Relaxed structures from a DFT study of Al(Me-amd) adsorbed on Ru(10-15)

They can include metastable forms and reference structures, such as a clean host or a free molecule. Learned potentials proposed many of the starting structures, and made any amorphous part.

A slab (AlC4H9N2Ru80), relaxed in rev-vdW-DF2 with the first 40 atoms held:
96
Lattice="12.5651 0 0 -1.1695 10.7792 0 0 0 25" pbc="T T F"
Ru 6.883 0.747 6
Ru 6.591 3.442 6
Ru 6.299 6.136 6
Ru 6.006 8.831 6
Ru 0.308 0.034 6.134
Ru 0.016 2.728 6.134
Ru -0.276 5.423 6.134
Ru -0.569 8.118 6.134
Ru 4.544 1.856 6.803
Ru 4.252 4.551 6.803
Ru 3.96 7.246 6.803
Ru 3.667 9.941 6.803
Ru 10.535 1.143 6.937
Ru 10.242 3.838 6.937
Ru 9.95 6.533 6.937
Ru 9.657 9.227 6.937
Ru 2.498 0.271 7.607
Ru 2.205 2.966 7.607
Ru 1.913 5.661 7.607
Ru 1.621 8.355 7.607
Ru 8.196 2.252 7.741
Ru 7.903 4.947 7.741
Ru 7.611 7.642 7.741
Ru 7.318 10.337 7.741
Ru 0.159 1.381 8.411
Ru -0.134 4.075 8.411
Ru -0.426 6.77 8.411
Ru -0.718 9.465 8.411
Ru 6.149 0.667 8.544
Ru 5.857 3.362 8.544
Ru 5.564 6.057 8.544
Ru 5.272 8.752 8.544
Ru 10.385 2.49 9.214
Ru 10.092 5.185 9.214
Ru 9.8 7.88 9.214
Ru 9.508 10.574 9.214
Ru 3.81 1.777 9.348
Ru 3.518 4.471 9.348
Ru 3.225 7.166 9.348
Ru 2.933 9.861 9.348
Ru 8.336 0.898 10.003
Ru 8.043 3.597 10.018
Ru 7.747 6.303 10.003
Ru 7.469 8.991 10.009
Ru 1.77 0.193 10.115
Ru 1.474 2.885 10.117
Ru 1.181 5.579 10.115
Ru 0.892 8.271 10.12
Ru 5.999 2.009 10.793
Ru 5.705 4.713 10.795
Ru 5.419 7.408 10.802
Ru 5.128 10.095 10.805
Ru 11.386 6.685 10.934
Ru 11.09 9.382 10.935
Ru 11.972 1.308 10.954
Ru 11.685 4.009 10.959
Ru 3.932 0.422 11.649
Ru 3.637 3.117 11.639
Ru 9.649 2.389 11.697
Ru 9.349 5.132 11.681
Ru 3.342 5.818 11.655
Ru 9.042 7.8 11.731
Ru 3.047 8.509 11.65
Ru 8.749 10.492 11.74
Ru 1.579 1.532 12.336
Ru 1.311 4.219 12.329
Ru 0.998 6.912 12.333
Ru 0.696 9.617 12.325
Ru 7.55 0.816 12.478
Ru 7.251 3.515 12.539
Ru 6.964 6.214 12.477
Ru 6.682 8.905 12.478
Ru 11.936 2.661 13.134
Ru 11.307 8.059 13.085
Ru 11.01 10.708 13.089
Ru 5.315 1.929 13.234
Ru 5.018 4.645 13.233
Ru 11.574 5.348 13.203
Ru 4.733 7.335 13.236
Ru 4.442 10.018 13.236
Al 9.339 3.75 13.938
N 10.919 2.94 14.914
N 10.365 5.156 14.904
C 11.426 4.268 15.182
H 9.297 6.922 15.178
H 10.497 1.001 15.559
C 10.06 6.333 15.71
H 10.948 6.967 15.873
C 10.978 1.908 15.954
H 0.728 3.827 16.135
H 12.015 1.663 16.233
H 0.253 5.533 16.219
C -0.127 4.504 16.263
H 9.655 6.029 16.693
H 10.43 2.233 16.857
H 12.001 4.334 17.264

A slab (AlC4H9N2Ru80), relaxed in rev-vdW-DF2 with the first 40 atoms held:
96
Lattice="12.5651 0 0 -1.1695 10.7792 0 0 0 25" pbc="T T F"
Ru 6.883 0.747 6
Ru 6.591 3.442 6
Ru 6.299 6.136 6
Ru 6.006 8.831 6
Ru 0.308 0.034 6.134
Ru 0.016 2.728 6.134
Ru -0.276 5.423 6.134
Ru -0.569 8.118 6.134
Ru 4.544 1.856 6.803
Ru 4.252 4.551 6.803
Ru 3.96 7.246 6.803
Ru 3.667 9.941 6.803
Ru 10.535 1.143 6.937
Ru 10.242 3.838 6.937
Ru 9.95 6.533 6.937
Ru 9.657 9.227 6.937
Ru 2.498 0.271 7.607
Ru 2.205 2.966 7.607
Ru 1.913 5.661 7.607
Ru 1.621 8.355 7.607
Ru 8.196 2.252 7.741
Ru 7.903 4.947 7.741
Ru 7.611 7.642 7.741
Ru 7.318 10.337 7.741
Ru 0.159 1.381 8.411
Ru -0.134 4.075 8.411
Ru -0.426 6.77 8.411
Ru -0.718 9.465 8.411
Ru 6.149 0.667 8.544
Ru 5.857 3.362 8.544
Ru 5.564 6.057 8.544
Ru 5.272 8.752 8.544
Ru 10.385 2.49 9.214
Ru 10.092 5.185 9.214
Ru 9.8 7.88 9.214
Ru 9.508 10.574 9.214
Ru 3.81 1.777 9.348
Ru 3.518 4.471 9.348
Ru 3.225 7.166 9.348
Ru 2.933 9.861 9.348
Ru 8.332 0.915 10.002
Ru 8.055 3.6 10.008
Ru 7.75 6.286 10.003
Ru 7.463 8.989 10.016
Ru 1.765 0.19 10.117
Ru 1.472 2.888 10.112
Ru 1.185 5.579 10.106
Ru 0.886 8.279 10.121
Ru 6 2.019 10.803
Ru 5.711 4.708 10.803
Ru 5.418 7.405 10.793
Ru 5.123 10.1 10.796
Ru 11.977 1.284 10.948
Ru 11.671 3.998 10.943
Ru 11.381 6.686 10.942
Ru 11.092 9.388 10.943
Ru 3.632 3.12 11.649
Ru 3.343 5.813 11.649
Ru 3.044 8.514 11.646
Ru 3.925 0.424 11.655
Ru 9.627 2.409 11.731
Ru 9.333 5.098 11.739
Ru 9.048 7.761 11.726
Ru 8.757 10.539 11.701
Ru 1.605 1.556 12.316
Ru 1.278 4.234 12.322
Ru 1.012 6.91 12.318
Ru 0.691 9.621 12.335
Ru 7.545 0.822 12.477
Ru 7.261 3.517 12.475
Ru 6.958 6.206 12.479
Ru 6.658 8.903 12.521
Ru 11.887 2.676 13.086
Ru 11.608 5.354 13.093
Ru 11.321 8.022 13.096
Ru 5.317 1.944 13.236
Ru 5.023 4.631 13.236
Ru 4.731 7.326 13.231
Ru 4.439 10.03 13.234
Ru 11.007 10.742 13.18
Al 8.982 9.192 13.836
H 1.575 0.688 15.144
N 12.124 0.13 15.259
N 8.964 9.756 15.633
C 0.751 0.744 15.865
H 7.19 8.705 15.951
H 0.591 1.811 16.102
C 9.967 10.532 16.081
C 7.854 9.381 16.508
H 1.064 0.213 16.779
H 7.25 10.255 16.805
H 8.196 8.857 17.414
C 11.146 0.186 17.524
H 11.654 1.148 17.65
H 10.126 0.281 17.91
H 10.5 10.223 18.148

A slab (AlC4H9N2Ru80), relaxed in rev-vdW-DF2 with the first 40 atoms held:
96
Lattice="12.5651 0 0 -1.1695 10.7792 0 0 0 25" pbc="T T F"
Ru 6.883 0.747 6
Ru 6.591 3.442 6
Ru 6.299 6.136 6
Ru 6.006 8.831 6
Ru 0.308 0.034 6.134
Ru 0.016 2.728 6.134
Ru -0.276 5.423 6.134
Ru -0.569 8.118 6.134
Ru 4.544 1.856 6.803
Ru 4.252 4.551 6.803
Ru 3.96 7.246 6.803
Ru 3.667 9.941 6.803
Ru 10.535 1.143 6.937
Ru 10.242 3.838 6.937
Ru 9.95 6.533 6.937
Ru 9.657 9.227 6.937
Ru 2.498 0.271 7.607
Ru 2.205 2.966 7.607
Ru 1.913 5.661 7.607
Ru 1.621 8.355 7.607
Ru 8.196 2.252 7.741
Ru 7.903 4.947 7.741
Ru 7.611 7.642 7.741
Ru 7.318 10.337 7.741
Ru 0.159 1.381 8.411
Ru -0.134 4.075 8.411
Ru -0.426 6.77 8.411
Ru -0.718 9.465 8.411
Ru 6.149 0.667 8.544
Ru 5.857 3.362 8.544
Ru 5.564 6.057 8.544
Ru 5.272 8.752 8.544
Ru 10.385 2.49 9.214
Ru 10.092 5.185 9.214
Ru 9.8 7.88 9.214
Ru 9.508 10.574 9.214
Ru 3.81 1.777 9.348
Ru 3.518 4.471 9.348
Ru 3.225 7.166 9.348
Ru 2.933 9.861 9.348
Ru 8.332 0.893 9.999
Ru 8.043 3.6 10.015
Ru 7.745 6.305 9.998
Ru 7.47 8.991 10.008
Ru 1.769 0.189 10.111
Ru 1.473 2.887 10.12
Ru 1.183 5.58 10.122
Ru 0.889 8.276 10.108
Ru 6.003 2.014 10.796
Ru 5.708 4.711 10.799
Ru 5.417 7.41 10.802
Ru 5.128 10.098 10.805
Ru 11.975 1.303 10.939
Ru 11.088 9.384 10.937
Ru 11.681 3.992 10.961
Ru 11.392 6.679 10.95
Ru 3.634 3.124 11.647
Ru 3.052 8.512 11.647
Ru 3.924 0.426 11.654
Ru 9.641 2.364 11.695
Ru 9.337 5.147 11.685
Ru 3.341 5.817 11.654
Ru 9.041 7.797 11.735
Ru 8.751 10.489 11.735
Ru 1.607 1.518 12.318
Ru 1.304 4.24 12.336
Ru 0.996 6.925 12.328
Ru 0.699 9.622 12.32
Ru 7.546 0.813 12.475
Ru 7.252 3.52 12.543
Ru 6.961 6.217 12.477
Ru 6.68 8.905 12.478
Ru 11.607 5.372 13.14
Ru 11.31 8.068 13.093
Ru 11.027 10.714 13.086
Ru 5.316 1.932 13.235
Ru 11.883 2.656 13.159
Ru 5.018 4.645 13.237
Ru 4.731 7.336 13.235
Ru 4.437 10.024 13.237
Al 9.526 3.756 13.794
N 10.601 4.807 15.081
H 9.105 6.271 15.131
N 12.106 3.038 15.201
H 0.57 1.243 15.492
C 11.627 4.142 15.747
H 1.538 2.688 15.833
C 9.93 5.927 15.771
C 0.53 2.248 15.935
H 10.611 6.781 15.921
H 9.518 5.611 16.744
H 0.272 2.15 17.001
C -0.436 4.697 17.048
H -0.381 5.792 16.994
H 0.561 4.316 17.288
H 11.45 4.442 17.879

A slab (AlC4H9N2Ru80), relaxed in rev-vdW-DF2 with the first 40 atoms held:
96
Lattice="12.5651 0 0 -1.1695 10.7792 0 0 0 25" pbc="T T F"
Ru 6.883 0.747 6
Ru 6.591 3.442 6
Ru 6.299 6.136 6
Ru 6.006 8.831 6
Ru 0.308 0.034 6.134
Ru 0.016 2.728 6.134
Ru -0.276 5.423 6.134
Ru -0.569 8.118 6.134
Ru 4.544 1.856 6.803
Ru 4.252 4.551 6.803
Ru 3.96 7.246 6.803
Ru 3.667 9.941 6.803
Ru 10.535 1.143 6.937
Ru 10.242 3.838 6.937
Ru 9.95 6.533 6.937
Ru 9.657 9.227 6.937
Ru 2.498 0.271 7.607
Ru 2.205 2.966 7.607
Ru 1.913 5.661 7.607
Ru 1.621 8.355 7.607
Ru 8.196 2.252 7.741
Ru 7.903 4.947 7.741
Ru 7.611 7.642 7.741
Ru 7.318 10.337 7.741
Ru 0.159 1.381 8.411
Ru -0.134 4.075 8.411
Ru -0.426 6.77 8.411
Ru -0.718 9.465 8.411
Ru 6.149 0.667 8.544
Ru 5.857 3.362 8.544
Ru 5.564 6.057 8.544
Ru 5.272 8.752 8.544
Ru 10.385 2.49 9.214
Ru 10.092 5.185 9.214
Ru 9.8 7.88 9.214
Ru 9.508 10.574 9.214
Ru 3.81 1.777 9.348
Ru 3.518 4.471 9.348
Ru 3.225 7.166 9.348
Ru 2.933 9.861 9.348
Ru 8.335 0.897 10.003
Ru 8.047 3.6 10.016
Ru 7.747 6.304 10.002
Ru 7.47 8.989 10.008
Ru 1.77 0.19 10.106
Ru 1.471 2.889 10.121
Ru 1.18 5.58 10.117
Ru 0.888 8.278 10.112
Ru 6.003 2.015 10.793
Ru 5.707 4.711 10.795
Ru 5.415 7.409 10.802
Ru 5.127 10.098 10.803
Ru 11.965 1.297 10.942
Ru 11.677 3.998 10.943
Ru 11.393 6.673 10.948
Ru 11.087 9.388 10.943
Ru 3.928 0.424 11.649
Ru 3.628 3.124 11.646
Ru 3.047 8.51 11.649
Ru 9.633 2.372 11.726
Ru 9.341 5.15 11.701
Ru 3.341 5.814 11.655
Ru 9.042 7.798 11.731
Ru 8.748 10.488 11.739
Ru 1.596 1.521 12.318
Ru 1.275 4.232 12.335
Ru 1.021 6.946 12.316
Ru 0.693 9.624 12.322
Ru 7.542 0.816 12.479
Ru 7.242 3.514 12.521
Ru 6.96 6.212 12.477
Ru 6.676 8.906 12.475
Ru 11.905 2.633 13.097
Ru 11.302 8.065 13.086
Ru 11.023 10.744 13.093
Ru 5.315 1.936 13.231
Ru 5.023 4.64 13.234
Ru 11.592 5.354 13.18
Ru 4.732 7.333 13.236
Ru 4.439 10.021 13.236
Al 9.569 3.803 13.837
H 0.982 6.079 15.157
N 11.524 5.543 15.256
N 9.532 4.394 15.626
H 7.755 3.345 15.946
C 0.149 6.159 15.866
C 10.526 5.181 16.072
H -0.003 7.232 16.079
C 8.409 4.04 16.493
H 7.797 4.92 16.755
H 0.444 5.643 16.795
H 8.738 3.544 17.42
C 10.509 5.645 17.505
H 11.055 6.585 17.631
H 9.48 5.795 17.85
H 10.973 4.892 18.164

A slab (AlC4H9N2Ru80), relaxed in rev-vdW-DF2 with the first 40 atoms held:
96
Lattice="12.5651 0 0 -1.1695 10.7792 0 0 0 25" pbc="T T F"
Ru 6.883 0.747 6
Ru 6.591 3.442 6
Ru 6.299 6.136 6
Ru 6.006 8.831 6
Ru 0.308 0.034 6.134
Ru 0.016 2.728 6.134
Ru -0.276 5.423 6.134
Ru -0.569 8.118 6.134
Ru 4.544 1.856 6.803
Ru 4.252 4.551 6.803
Ru 3.96 7.246 6.803
Ru 3.667 9.941 6.803
Ru 10.535 1.143 6.937
Ru 10.242 3.838 6.937
Ru 9.95 6.533 6.937
Ru 9.657 9.227 6.937
Ru 2.498 0.271 7.607
Ru 2.205 2.966 7.607
Ru 1.913 5.661 7.607
Ru 1.621 8.355 7.607
Ru 8.196 2.252 7.741
Ru 7.903 4.947 7.741
Ru 7.611 7.642 7.741
Ru 7.318 10.337 7.741
Ru 0.159 1.381 8.411
Ru -0.134 4.075 8.411
Ru -0.426 6.77 8.411
Ru -0.718 9.465 8.411
Ru 6.149 0.667 8.544
Ru 5.857 3.362 8.544
Ru 5.564 6.057 8.544
Ru 5.272 8.752 8.544
Ru 10.385 2.49 9.214
Ru 10.092 5.185 9.214
Ru 9.8 7.88 9.214
Ru 9.508 10.574 9.214
Ru 3.81 1.777 9.348
Ru 3.518 4.471 9.348
Ru 3.225 7.166 9.348
Ru 2.933 9.861 9.348
Ru 8.333 0.894 10
Ru 8.047 3.6 10.019
Ru 7.747 6.303 10
Ru 7.47 8.99 10.009
Ru 1.767 0.192 10.112
Ru 1.472 2.88 10.117
Ru 1.179 5.585 10.115
Ru 0.89 8.276 10.111
Ru 5.999 2.01 10.792
Ru 5.705 4.714 10.792
Ru 5.416 7.411 10.803
Ru 5.126 10.095 10.803
Ru 11.083 9.382 10.944
Ru 11.967 1.3 10.956
Ru 11.67 3.993 10.954
Ru 11.384 6.687 10.956
Ru 3.635 3.118 11.645
Ru 3.048 8.51 11.649
Ru 3.921 0.423 11.651
Ru 9.64 2.358 11.706
Ru 9.337 5.152 11.708
Ru 3.341 5.821 11.652
Ru 9.04 7.798 11.736
Ru 8.748 10.489 11.738
Ru 1.594 1.518 12.321
Ru 1.311 4.234 12.299
Ru 1.008 6.941 12.32
Ru 0.688 9.618 12.324
Ru 7.543 0.817 12.478
Ru 7.221 3.512 12.525
Ru 6.959 6.213 12.477
Ru 6.674 8.906 12.478
Ru 11.893 2.696 13.146
Ru 11.616 5.312 13.144
Ru 11.314 8.058 13.098
Ru 11.023 10.725 13.098
Ru 5.311 1.933 13.234
Ru 5.019 4.644 13.233
Ru 4.73 7.333 13.237
Ru 4.436 10.022 13.236
Al 9.451 3.744 13.787
H 1.588 4.184 14.624
N 12.079 4.026 15.001
C 0.9 4.169 15.486
N 9.847 3.816 15.641
C 11.125 3.964 15.978
H 1.051 5.115 16.031
H 1.204 3.316 16.116
H 7.826 3.609 16.101
C 8.777 3.742 16.636
H 8.702 4.668 17.228
H 8.905 2.885 17.315
C 11.533 4.065 17.419
H -0.478 4.999 17.593
H 12.211 3.239 17.681
H 10.674 4.038 18.093
